Relaxed structures: Pnnm OsP2(101) on P63/mmc CuAlO2(10-10)

2 cells of OsP2(101) on 2 of CuAlO2(10-10), with [010] along [1-210]; the film is strained by −3.8% and −3.9% in the plane and +0.4% along its normal. The learned potential PET-MAD placed the film on the substrate, for up to three pairs of terminations. DFT then relaxed up to 6 Å on each side of the interface, with the rest of the substrate held and the rest of the film rigid, and the same atoms of each slab alone.

The interface (32 Al, 32 Cu, 64 O, 36 Os and 72 P atoms), relaxed in r2SCAN+rVV10:
236
Lattice="5.667 0 0 0 11.297 0 0 0 56" pbc="T T F"
O 0 0.961 7.039
O 2.833 0.961 7.039
Cu 0 2.819 7.01
Cu 2.834 2.819 7.01
O 2.831 4.678 7.04
O 5.665 4.678 7.04
Al 1.416 0.203 7.857
Al 4.25 0.203 7.857
Al 1.415 5.437 7.856
Al 4.249 5.437 7.856
O 2.831 6.596 8.567
O 5.665 6.596 8.567
O 2.833 10.343 8.569
O 5.666 10.343 8.569
Cu 2.831 8.469 8.667
Cu 5.665 8.469 8.667
O 1.417 0.965 9.545
O 4.251 0.965 9.545
Cu 1.416 2.822 9.543
Cu 4.249 2.822 9.543
O 1.416 4.679 9.545
O 4.249 4.679 9.545
Al 2.833 5.67 10.303
Al 5.666 5.67 10.303
Al 0 11.273 10.304
Al 2.833 11.273 10.304
O 1.416 6.624 11.116
O 4.25 6.624 11.116
Cu 1.418 8.472 11.108
Cu 4.251 8.472 11.108
O 1.417 10.319 11.117
O 4.251 10.319 11.117
O 0 0.956 11.949
O 2.834 0.956 11.949
Cu 0.001 2.824 11.946
Cu 2.834 2.824 11.946
O 2.833 4.691 11.948
O 5.666 4.691 11.948
Al 1.417 0 12.766
Al 4.25 0 12.766
Al 1.417 5.649 12.766
Al 4.25 5.649 12.766
O 0 6.611 13.584
O 2.834 6.611 13.584
Cu 0 8.473 13.584
Cu 2.834 8.473 13.584
O 0 10.334 13.584
O 2.834 10.334 13.584
O 1.417 0.963 14.402
O 4.25 0.963 14.402
Cu 1.417 2.824 14.402
Cu 4.25 2.824 14.402
O 1.417 4.686 14.402
O 4.25 4.686 14.402
Al 0 0 15.22
Al 2.834 0 15.22
Al 0 5.649 15.22
Al 2.834 5.649 15.22
O 1.417 6.611 16.038
O 4.25 6.611 16.038
Cu 1.417 8.473 16.038
Cu 4.25 8.473 16.038
O 1.417 10.334 16.038
O 4.25 10.334 16.038
O 0 0.963 16.856
O 2.834 0.963 16.856
Cu 0 2.824 16.856
Cu 2.834 2.824 16.856
O 0 4.686 16.856
O 2.834 4.686 16.856
Al 1.417 0 17.674
Al 4.25 0 17.674
Al 1.417 5.649 17.674
Al 4.25 5.649 17.674
O 0 6.611 18.491
O 2.834 6.611 18.491
Cu 0 8.473 18.491
Cu 2.834 8.473 18.491
O 0 10.334 18.491
O 2.834 10.334 18.491
O 1.417 0.963 19.309
O 4.25 0.963 19.309
Cu 1.417 2.824 19.309
Cu 4.25 2.824 19.309
O 1.417 4.686 19.309
O 4.25 4.686 19.309
Al 0 0 20.127
Al 2.834 0 20.127
Al 0 5.649 20.127
Al 2.834 5.649 20.127
Cu 1.413 8.473 20.939
Cu 4.254 8.472 20.932
O 1.415 6.628 20.957
O 4.251 6.629 20.955
O 1.419 10.318 20.961
O 4.252 10.316 20.957
O 0.004 0.944 21.747
O 2.835 0.947 21.742
Cu 0.002 2.827 21.738
Cu 2.833 2.828 21.736
O 2.832 4.706 21.751
O 5.664 4.709 21.758
Al 1.416 5.672 22.585
Al 4.245 5.675 22.577
Al 1.426 11.288 22.581
Al 4.25 11.281 22.568
O 2.83 6.61 23.474
O 5.664 6.609 23.498
O 0.009 10.35 23.502
O 2.84 10.364 23.502
Cu 0.008 8.479 23.627
Cu 2.765 8.486 23.817
Cu 4.25 2.836 24.044
O 1.426 1.034 24.12
O 4.255 1.043 24.087
Cu 1.424 2.843 24.064
O 4.235 4.629 24.13
O 1.419 4.651 24.143
Al 2.884 0.145 25.048
Al 5.646 0.181 25.02
Al 5.626 5.492 25.048
Al 2.861 5.573 25.037
Cu 1.238 8.542 25.904
O 1.409 5.834 26.132
O 4.252 6.056 26.066
O 4.281 11.098 26.105
Cu 3.662 8.257 26.231
O 1.429 11.201 26.154
P 5.428 3.231 27.419
P 5.404 8.847 27.628
P 1.185 0.353 27.787
P 1.211 6.066 27.804
Os 4.753 5.352 28.294
Os 4.723 11.012 28.28
P 4.02 1.865 28.407
Os 1.793 2.511 28.375
Os 1.89 8.185 28.376
P 2.618 4.633 28.645
P 4.03 7.474 28.653
P 2.613 10.309 28.68
P 5.443 4.644 30.311
P 5.428 10.307 30.318
P 1.183 1.83 30.404
P 1.175 7.474 30.405
Os 4.717 1.171 30.839
Os 1.911 4.001 30.827
Os 1.891 9.646 30.837
Os 4.718 6.805 30.855
P 2.622 0.475 31.284
P 4.025 3.311 31.26
P 2.606 6.136 31.298
P 4.021 8.96 31.272
P 5.426 0.436 32.973
P 1.182 3.252 32.965
P 5.426 6.084 32.973
P 1.182 8.901 32.965
Os 4.718 2.582 33.409
Os 1.887 5.408 33.408
Os 4.718 8.23 33.409
Os 1.887 11.056 33.408
P 4.017 4.727 33.845
P 4.017 10.375 33.845
P 2.589 1.914 33.85
P 2.589 7.563 33.85
P 5.426 1.844 35.522
P 1.182 4.66 35.514
P 5.426 7.492 35.522
P 1.182 10.308 35.514
Os 1.887 1.167 35.957
Os 4.718 3.99 35.959
Os 1.887 6.816 35.957
Os 4.718 9.638 35.959
P 4.017 0.486 36.394
P 2.589 3.322 36.399
P 4.017 6.134 36.394
P 2.589 8.97 36.399
P 1.182 0.419 38.064
P 5.426 3.251 38.071
P 1.182 6.067 38.064
P 5.426 8.9 38.071
Os 1.887 2.575 38.506
Os 4.718 5.397 38.508
Os 1.887 8.223 38.506
Os 4.718 11.046 38.508
P 4.017 1.893 38.943
P 2.589 4.729 38.948
P 4.017 7.542 38.943
P 2.589 10.378 38.948
P 1.182 1.826 40.613
P 5.426 4.659 40.62
P 1.182 7.475 40.613
P 5.426 10.307 40.62
Os 4.718 1.156 41.057
Os 1.887 3.982 41.055
Os 4.718 6.805 41.057
Os 1.887 9.631 41.055
P 2.589 0.488 41.498
P 4.017 3.301 41.492
P 2.589 6.137 41.498
P 4.017 8.949 41.492
P 5.426 0.418 43.169
P 1.182 3.234 43.162
P 5.426 6.066 43.169
P 1.182 8.882 43.162
Os 4.718 2.564 43.606
Os 1.887 5.39 43.604
Os 4.718 8.212 43.606
Os 1.887 11.038 43.604
P 2.589 1.896 44.047
P 4.017 4.708 44.041
P 2.589 7.544 44.047
P 4.017 10.357 44.041
P 5.433 1.812 45.715
P 1.174 4.635 45.708
P 5.433 7.461 45.715
P 1.174 10.283 45.708
Os 1.88 1.116 46.121
Os 4.724 3.941 46.12
Os 1.88 6.765 46.121
Os 4.724 9.59 46.12
P 4.01 0.448 46.573
P 2.596 3.273 46.572
P 4.01 6.097 46.573
P 2.596 8.921 46.572
P 1.151 0.501 48.461
P 5.451 3.329 48.467
P 1.151 6.149 48.461
P 5.451 8.977 48.467
Os 1.949 2.63 48.592
Os 4.652 5.459 48.595
Os 1.949 8.279 48.592
Os 4.652 11.108 48.595
P 4.01 1.89 49.137
P 2.593 4.712 49.115
P 4.01 7.539 49.137
P 2.593 10.36 49.115

The strained slab of Pnnm OsP2(101) alone (36 Os and 72 P atoms), relaxed in r2SCAN+rVV10:
108
Lattice="5.667 0 0 0 11.297 0 0 0 34.56" pbc="T T F"
P 1.183 0.284 6.525
P 1.183 5.932 6.525
P 5.418 3.11 6.553
P 5.418 8.759 6.553
Os 1.825 2.364 7.077
Os 4.776 5.192 7.084
Os 1.825 8.013 7.077
Os 4.776 10.841 7.084
P 3.994 1.701 7.362
P 2.603 4.523 7.351
P 3.994 7.35 7.362
P 2.603 10.172 7.351
P 1.165 1.76 9.133
P 5.432 4.585 9.139
P 1.165 7.409 9.133
P 5.432 10.234 9.139
Os 4.706 1.095 9.614
Os 1.89 3.917 9.616
Os 4.706 6.743 9.614
Os 1.89 9.566 9.616
P 2.59 0.411 10.042
P 4.005 3.235 10.044
P 2.59 6.059 10.042
P 4.005 8.883 10.044
P 5.421 0.35 11.739
P 1.176 3.167 11.732
P 5.421 5.999 11.739
P 1.176 8.815 11.732
Os 4.712 2.496 12.176
Os 1.882 5.322 12.174
Os 4.712 8.145 12.176
Os 1.882 10.971 12.174
P 2.584 1.829 12.617
P 4.012 4.641 12.611
P 2.584 7.477 12.617
P 4.012 10.29 12.611
P 5.421 1.758 14.289
P 1.176 4.574 14.281
P 5.421 7.407 14.289
P 1.176 10.223 14.281
Os 1.882 1.081 14.723
Os 4.712 3.904 14.725
Os 1.882 6.73 14.723
Os 4.712 9.553 14.725
P 4.012 0.4 15.161
P 2.584 3.236 15.166
P 4.012 6.049 15.161
P 2.584 8.885 15.166
P 1.176 0.333 16.83
P 5.421 3.166 16.838
P 1.176 5.982 16.83
P 5.421 8.814 16.838
Os 1.882 2.489 17.273
Os 4.712 5.311 17.274
Os 1.882 8.138 17.273
Os 4.712 10.96 17.274
P 4.012 1.808 17.71
P 2.584 4.644 17.715
P 4.012 7.456 17.71
P 2.584 10.292 17.715
P 1.176 1.741 19.379
P 5.421 4.573 19.387
P 1.176 7.389 19.379
P 5.421 10.222 19.387
Os 4.712 1.071 19.823
Os 1.882 3.897 19.822
Os 4.712 6.719 19.823
Os 1.882 9.545 19.822
P 2.584 0.403 20.264
P 4.012 3.215 20.259
P 2.584 6.051 20.264
P 4.012 8.864 20.259
P 5.421 0.332 21.936
P 1.176 3.148 21.928
P 5.421 5.981 21.936
P 1.176 8.797 21.928
Os 4.712 2.478 22.372
Os 1.882 5.304 22.371
Os 4.712 8.127 22.372
Os 1.882 10.953 22.371
P 2.584 1.81 22.813
P 4.012 4.623 22.808
P 2.584 7.459 22.813
P 4.012 10.271 22.808
P 5.428 1.727 24.482
P 1.168 4.549 24.475
P 5.428 7.375 24.482
P 1.168 10.197 24.475
Os 1.875 1.031 24.887
Os 4.718 3.856 24.886
Os 1.875 6.679 24.887
Os 4.718 9.504 24.886
P 4.005 0.363 25.34
P 2.59 3.187 25.339
P 4.005 6.011 25.34
P 2.59 8.836 25.339
P 1.146 0.415 27.228
P 5.445 3.243 27.234
P 1.146 6.064 27.228
P 5.445 8.892 27.234
Os 1.943 2.545 27.358
Os 4.647 5.374 27.362
Os 1.943 8.193 27.358
Os 4.647 11.022 27.362
P 4.004 1.805 27.904
P 2.587 4.626 27.881
P 4.004 7.453 27.904
P 2.587 10.275 27.881
